Relaxed crystal structures

ThNi2Zn3 (P6/mmm), relaxed in r2SCAN:
{"group": "P6/mmm", "cell": {"a": 5.12, "c": 4.152}, "sites": [["Th", "1a", 0, 0, 0], ["Ni", "2c", "1/3", "2/3", 0], ["Zn", "3g", 0.5, 0, 0.5]]}

Sc5Rh2 (P63/mmc), relaxed in r2SCAN:
{"group": "P6_3/mmc", "cell": {"a": 8.789, "c": 8.392}, "sites": [["Sc", "2a", 0, 0, 0], ["Sc", "6h", 0.458, 0.916, 0.25], ["Sc", "12k", 0.2024, 0.4048, 0.947], ["Rh", "2d", "1/3", "2/3", 0.75], ["Rh", "6h", 0.1196, 0.2392, 0.25]]}

La2Pd6Zn (P-3m1), relaxed in r2SCAN:
{"group": "P-3m1", "cell": {"a": 5.76, "c": 5.927}, "sites": [["La", "2d", "1/3", "2/3", 0.1935], ["Pd", "6i", 0.1717, 0.8283, 0.6888], ["Zn", "1a", 0, 0, 0]]}
